Relaxed structures from a DFT study of these cases, among others:
- the reaction Al* + F* + HBr(g) → AlBr* + HF(g) at a top Al atom (originally bonded to 4 F and 2 O) on amorphous AlOF
- the reaction AlBr* + 2 F* → Al vacancy + AlF2Br(g) at a top Al atom (originally bonded to 4 F and 2 O) on amorphous AlOF
- the reaction Al* + 3 F* → Al vacancy + AlF3(g) at a top Al atom (originally bonded to 4 F and 2 O) on amorphous AlOF
- the reaction Al* + 3 F* + HBr(g) → Al vacancy + AlF2Br(g) + HF(g) at a top Al atom (originally bonded to 4 F and 2 O) on amorphous AlOF
- the vacancy left by removing a top Al atom (originally bonded to 4 F and 2 O) and 3 F on amorphous AlOF
- gaseous AlF2Br
- the reaction Al* + F* + SiBr4(g) → AlBr* + SiFBr3(g) at a top Al atom (originally bonded to 4 F and 2 O) on amorphous AlOF
- the reaction Al* + 3 F* + SiBr4(g) → Al vacancy + AlF2Br(g) + SiFBr3(g) at a top Al atom (originally bonded to 4 F and 2 O) on amorphous AlOF

They can include metastable forms and reference structures, such as a clean host or a free molecule. Learned potentials proposed many of the starting structures, and made any amorphous part.

A slab (Al36BrF35O36), relaxed in r2SCAN+rVV10 with the first 50 atoms held:
108
Lattice="11.8 0 0 0 11.8 0 0 0 30" pbc="T T F"
F 10.697 7.894 6
F 9.956 0.698 6.312
F 0.081 10.541 6.388
F 7.578 2.884 6.626
F 10.168 3.12 6.922
Al 11.182 9.065 7.038
F 0.736 4.896 7.112
F 4.406 11.67 7.09
F 0.494 1.266 7.216
F 5.581 4.692 7.21
Al 8.903 1.732 7.39
Al 10.992 11.716 7.613
F 3.149 5.864 7.743
O 7.801 0.434 7.751
O 10.007 10.14 7.834
Al 11.315 3.894 7.93
F 7.989 8.231 7.868
F 2.638 10.022 7.952
Al 6.657 3.512 8.078
O 0.449 8.503 8.326
O 5.63 2.116 8.474
Al 1.987 4.706 8.517
Al 3.735 11.307 8.586
O 10.121 1.186 8.706
Al 4.669 5.369 8.722
Al 6.506 0.613 8.793
F 8.25 3.054 8.789
O 0.904 3.211 8.783
F 10.396 4.955 8.819
Al 1.187 1.349 8.881
O 0.516 11.398 8.9
O 2.969 1.115 9.017
O 3.532 3.892 8.958
O 5.281 7.063 9.12
Al 8.951 9.459 9.069
Al 6.886 7.761 9.151
Al 1.305 9.852 9.228
F 1.041 6.029 9.378
O 5.343 11.234 9.398
Al 4.187 2.355 9.492
O 6.14 4.533 9.494
Al 11.675 7.544 9.806
O 9.956 8.141 9.762
O 7.263 9.385 9.835
O 7.86 6.577 10.014
F 2.766 10.49 10.148
Al 9.255 0.782 10.188
F 3.42 5.972 10.242
F 9.342 10.8 10.253
O 7.462 0.971 10.381
F 0.77 1.41 10.598
O 0.766 8.872 10.707
Al 5.942 10.311 10.817
Al 6.994 5.261 10.906
Al 4.462 7.212 10.932
O 4.948 2.046 11.059
Al 9.277 7.046 11.064
O 5.013 8.873 11.137
O 10.997 6.376 11.156
Al 6.687 2.15 11.48
F 2.462 3.413 11.502
O 10.031 1.169 11.644
F 0.058 3.461 11.679
O 7.506 3.682 11.675
O 5.584 6.036 11.721
O 4.716 11.135 12.044
F 2.684 1.074 12.056
Al 1.171 2.097 12.14
Al 11.645 5.132 12.2
F 7.199 10.557 12.172
O 3.246 7.762 12.253
O 8.235 5.929 12.368
O 9.132 8.212 12.408
Al 0.707 9.309 12.397
Al 3.849 9.55 12.424
Al 4.47 1.051 12.576
Al 10.628 0.182 12.888
O 1.428 5.375 12.919
O 2.159 10.189 12.903
O 11.028 10.173 12.905
O 6.335 1.267 13.001
F 10.241 4.544 13.036
Al 2.835 4.111 13.106
O 0.487 0.775 13.19
Al 8.344 4.301 13.231
F 0.722 7.813 13.243
F 4.097 2.836 13.344
Al 9.341 9.66 13.385
Al 5.459 5.912 13.477
Al 2.392 6.808 13.488
Al 7.328 11.755 13.516
F 1.641 2.937 13.715
O 3.777 5.475 13.685
Al 8.119 7.293 13.658
O 9.055 11.44 13.667
F 6.549 4.617 13.917
Al 1.871 11.624 13.923
F 8.573 2.826 14.006
O 6.342 7.313 14.03
F 4.751 9.313 13.969
F 3.515 0.465 14.141
O 8.118 8.966 14.467
F 6.49 10.897 14.74
Al 6.322 8.973 14.856
F 2.495 7.412 15.027
Br 9.05 5.919 15.336
F 1.297 11.205 15.406
F 5.942 8.83 16.443

A slab (Al35F33O36), relaxed in r2SCAN+rVV10 with the first 50 atoms held:
104
Lattice="11.8 0 0 0 11.8 0 0 0 30" pbc="T T F"
F 10.697 7.894 6
F 9.956 0.698 6.312
F 0.081 10.541 6.388
F 7.578 2.884 6.626
F 10.168 3.12 6.922
Al 11.182 9.065 7.038
F 0.736 4.896 7.112
F 4.406 11.67 7.09
F 0.494 1.266 7.216
F 5.581 4.692 7.21
Al 8.903 1.732 7.39
Al 10.992 11.716 7.613
F 3.149 5.864 7.743
O 7.801 0.434 7.751
O 10.007 10.14 7.834
Al 11.315 3.894 7.93
F 7.989 8.231 7.868
F 2.638 10.022 7.952
Al 6.657 3.512 8.078
O 0.449 8.503 8.326
O 5.63 2.116 8.474
Al 1.987 4.706 8.517
Al 3.735 11.307 8.586
O 10.121 1.186 8.706
Al 4.669 5.369 8.722
Al 6.506 0.613 8.793
F 8.25 3.054 8.789
O 0.904 3.211 8.783
F 10.396 4.955 8.819
Al 1.187 1.349 8.881
O 0.516 11.398 8.9
O 2.969 1.115 9.017
O 3.532 3.892 8.958
O 5.281 7.063 9.12
Al 8.951 9.459 9.069
Al 6.886 7.761 9.151
Al 1.305 9.852 9.228
F 1.041 6.029 9.378
O 5.343 11.234 9.398
Al 4.187 2.355 9.492
O 6.14 4.533 9.494
Al 11.675 7.544 9.806
O 9.956 8.141 9.762
O 7.263 9.385 9.835
O 7.86 6.577 10.014
F 2.766 10.49 10.148
Al 9.255 0.782 10.188
F 3.42 5.972 10.242
F 9.342 10.8 10.253
O 7.462 0.971 10.381
F 0.715 1.678 10.674
O 0.77 8.871 10.728
Al 4.567 7.127 10.821
Al 5.903 10.245 10.776
O 4.98 1.911 11.036
Al 7.115 5.153 10.985
Al 9.27 7.008 11.026
O 4.897 8.823 11.1
O 11.022 6.459 11.187
F 2.785 3.529 11.269
Al 6.683 2.118 11.501
O 10.201 1.013 11.639
O 7.402 3.595 11.676
O 5.664 6.039 11.698
F 2.837 0.814 11.83
F 11.144 3.661 12.009
F 7.129 10.373 12.149
Al 11.719 1.959 12.245
O 4.768 10.995 12.177
O 8.394 5.873 12.261
O 8.886 8.274 12.258
Al 0.676 9.189 12.44
Al 4.53 0.989 12.527
Al 11.482 5.358 12.473
O 3.645 7.44 12.638
Al 3.989 9.368 12.58
O 0.5 0.267 12.871
Al 2.694 3.848 12.911
O 1.389 5.2 12.886
O 2.261 9.914 12.877
O 6.354 1.149 13.038
O 10.998 9.902 13.15
Al 2.125 11.649 13.05
Al 10.538 11.787 13.103
F 1.332 2.659 13.224
F 0.917 7.659 13.201
Al 4.989 6.238 13.283
F 3.915 2.545 13.363
Al 8.004 7.12 13.376
Al 9.311 9.424 13.469
Al 7.206 11.521 13.475
Al 2.361 6.501 13.606
O 8.932 11.191 13.649
O 3.706 5.139 13.695
F 10.683 1.62 13.896
F 10.643 5.806 13.853
F 3.394 0.272 14.123
O 6.333 7.054 14.091
F 4.888 9.145 14.117
O 8.237 8.525 14.585
F 6.635 10.598 14.815
Al 6.455 8.684 15
F 2.448 7.074 15.162
F 6.065 8.559 16.584

A slab (Al35F33O36), relaxed in r2SCAN+rVV10 with the first 50 atoms held:
104
Lattice="11.8 0 0 0 11.8 0 0 0 30" pbc="T T F"
F 10.697 7.894 6
F 9.956 0.698 6.312
F 0.081 10.541 6.388
F 7.578 2.884 6.626
F 10.168 3.12 6.922
Al 11.182 9.065 7.038
F 0.736 4.896 7.112
F 4.406 11.67 7.09
F 0.494 1.266 7.216
F 5.581 4.692 7.21
Al 8.903 1.732 7.39
Al 10.992 11.716 7.613
F 3.149 5.864 7.743
O 7.801 0.434 7.751
O 10.007 10.14 7.834
Al 11.315 3.894 7.93
F 7.989 8.231 7.868
F 2.638 10.022 7.952
Al 6.657 3.512 8.078
O 0.449 8.503 8.326
O 5.63 2.116 8.474
Al 1.987 4.706 8.517
Al 3.735 11.307 8.586
O 10.121 1.186 8.706
Al 4.669 5.369 8.722
Al 6.506 0.613 8.793
F 8.25 3.054 8.789
O 0.904 3.211 8.783
F 10.396 4.955 8.819
Al 1.187 1.349 8.881
O 0.516 11.398 8.9
O 2.969 1.115 9.017
O 3.532 3.892 8.958
O 5.281 7.063 9.12
Al 8.951 9.459 9.069
Al 6.886 7.761 9.151
Al 1.305 9.852 9.228
F 1.041 6.029 9.378
O 5.343 11.234 9.398
Al 4.187 2.355 9.492
O 6.14 4.533 9.494
Al 11.675 7.544 9.806
O 9.956 8.141 9.762
O 7.263 9.385 9.835
O 7.86 6.577 10.014
F 2.766 10.49 10.148
Al 9.255 0.782 10.188
F 3.42 5.972 10.242
F 9.342 10.8 10.253
O 7.462 0.971 10.381
F 0.755 1.512 10.633
O 0.833 8.842 10.717
Al 4.547 7.188 10.809
Al 5.925 10.291 10.788
Al 7.085 5.197 11.016
Al 9.29 7.006 11.041
O 4.898 1.948 11.066
O 4.893 8.881 11.092
O 11.048 6.417 11.181
Al 6.657 2.139 11.485
F 2.351 3.336 11.568
O 10.039 1.106 11.662
O 7.343 3.635 11.69
O 5.626 6.104 11.713
F 11.64 3.554 12.091
O 4.765 11.099 12.077
F 2.616 0.986 12.23
Al 1.034 2.165 12.225
F 7.166 10.421 12.189
O 8.35 5.969 12.297
O 9.061 8.323 12.275
Al 11.646 5.331 12.441
Al 0.791 9.287 12.4
Al 4.502 1.016 12.606
Al 3.972 9.54 12.552
O 3.643 7.588 12.672
Al 10.65 0.091 12.867
O 1.56 5.366 12.899
O 2.264 10.126 12.908
O 6.375 1.191 13.021
O 11.111 10.093 12.95
O 0.451 0.757 13.209
Al 2.871 4.053 13.157
F 4.118 2.77 13.339
Al 5.044 6.454 13.313
F 0.922 7.793 13.253
Al 8.072 7.27 13.388
Al 9.44 9.559 13.428
Al 7.35 11.645 13.452
O 9.08 11.324 13.646
Al 2.401 6.706 13.696
F 1.668 2.911 13.815
F 10.744 5.621 13.81
Al 1.973 11.683 13.811
O 3.82 5.358 13.867
O 6.398 7.267 14.064
F 4.945 9.336 14.067
F 3.665 0.39 14.179
O 8.325 8.7 14.55
F 6.738 10.762 14.807
Al 6.531 8.895 14.968
F 2.436 7.256 15.253
F 1.433 11.235 15.308
F 6.137 8.726 16.546

A slab (Al35F33O36), relaxed in r2SCAN+rVV10 with the first 50 atoms held:
104
Lattice="11.8 0 0 0 11.8 0 0 0 30" pbc="T T F"
F 10.697 7.894 6
F 9.956 0.698 6.312
F 0.081 10.541 6.388
F 7.578 2.884 6.626
F 10.168 3.12 6.922
Al 11.182 9.065 7.038
F 0.736 4.896 7.112
F 4.406 11.67 7.09
F 0.494 1.266 7.216
F 5.581 4.692 7.21
Al 8.903 1.732 7.39
Al 10.992 11.716 7.613
F 3.149 5.864 7.743
O 7.801 0.434 7.751
O 10.007 10.14 7.834
Al 11.315 3.894 7.93
F 7.989 8.231 7.868
F 2.638 10.022 7.952
Al 6.657 3.512 8.078
O 0.449 8.503 8.326
O 5.63 2.116 8.474
Al 1.987 4.706 8.517
Al 3.735 11.307 8.586
O 10.121 1.186 8.706
Al 4.669 5.369 8.722
Al 6.506 0.613 8.793
F 8.25 3.054 8.789
O 0.904 3.211 8.783
F 10.396 4.955 8.819
Al 1.187 1.349 8.881
O 0.516 11.398 8.9
O 2.969 1.115 9.017
O 3.532 3.892 8.958
O 5.281 7.063 9.12
Al 8.951 9.459 9.069
Al 6.886 7.761 9.151
Al 1.305 9.852 9.228
F 1.041 6.029 9.378
O 5.343 11.234 9.398
Al 4.187 2.355 9.492
O 6.14 4.533 9.494
Al 11.675 7.544 9.806
O 9.956 8.141 9.762
O 7.263 9.385 9.835
O 7.86 6.577 10.014
F 2.766 10.49 10.148
Al 9.255 0.782 10.188
F 3.42 5.972 10.242
F 9.342 10.8 10.253
O 7.462 0.971 10.381
F 0.716 1.678 10.674
O 0.77 8.871 10.728
Al 4.567 7.127 10.821
Al 5.903 10.245 10.776
O 4.98 1.911 11.036
Al 7.115 5.153 10.985
Al 9.27 7.008 11.026
O 4.897 8.822 11.1
O 11.022 6.459 11.187
F 2.785 3.529 11.27
Al 6.683 2.118 11.501
O 10.201 1.013 11.639
O 7.402 3.595 11.675
O 5.664 6.039 11.698
F 2.838 0.813 11.831
F 11.145 3.661 12.009
F 7.129 10.373 12.149
Al 11.719 1.959 12.245
O 4.769 10.995 12.177
O 8.394 5.873 12.261
O 8.886 8.274 12.257
Al 0.676 9.189 12.44
Al 4.53 0.989 12.526
Al 11.482 5.358 12.473
O 3.645 7.439 12.639
Al 3.989 9.368 12.58
O 0.5 0.267 12.871
Al 2.694 3.848 12.911
O 1.39 5.2 12.886
O 2.261 9.914 12.877
O 6.354 1.149 13.038
O 10.998 9.901 13.149
Al 2.125 11.649 13.051
Al 10.538 11.787 13.103
F 1.332 2.659 13.224
F 0.917 7.659 13.201
Al 4.989 6.238 13.283
F 3.915 2.545 13.363
Al 8.004 7.12 13.375
Al 9.311 9.424 13.469
Al 7.206 11.521 13.475
Al 2.361 6.501 13.606
O 8.932 11.192 13.65
O 3.706 5.139 13.695
F 10.683 1.62 13.897
F 10.644 5.806 13.853
F 3.394 0.272 14.123
O 6.333 7.054 14.091
F 4.888 9.146 14.117
O 8.237 8.525 14.585
F 6.635 10.598 14.815
Al 6.456 8.684 15
F 2.448 7.074 15.163
F 6.065 8.56 16.584
